Relaxed structures from a DFT study of the 180° domain wall on (100) in tetragonal PbTiO3

They can include metastable forms and reference structures, such as a clean host or a free molecule. Learned potentials proposed many of the starting structures, and made any amorphous part.

The unit cell (3 O, 1 Pb and 1 Ti atoms), relaxed in r2SCAN+rVV10:
5
Lattice="3.7974 0 0 0 3.7974 0 0 0 4.4715" pbc="T T T"
Pb 0 0 0.355
O 1.899 0 1.946
O 0 1.899 1.946
Ti 1.899 1.899 2.411
O 1.899 1.899 4.162

The unit cell (3 O, 1 Pb and 1 Ti atoms), relaxed in r2SCAN:
5
Lattice="3.7651 0 0 0 3.7651 0 0 0 4.7142" pbc="T T T"
Pb 0 0 0.447
O 1.883 0 2.037
O 0 1.883 2.037
Ti 1.883 1.883 2.574
O 1.883 1.883 4.315

The unit cell (3 O, 1 Pb and 1 Ti atoms), relaxed in PBEsol:
5
Lattice="3.7802 0 0 0 3.7802 0 0 0 4.5711" pbc="T T T"
Pb 0 0 0.394
O 1.89 0 1.984
O 0 1.89 1.984
Ti 1.89 1.89 2.476
O 1.89 1.89 4.225
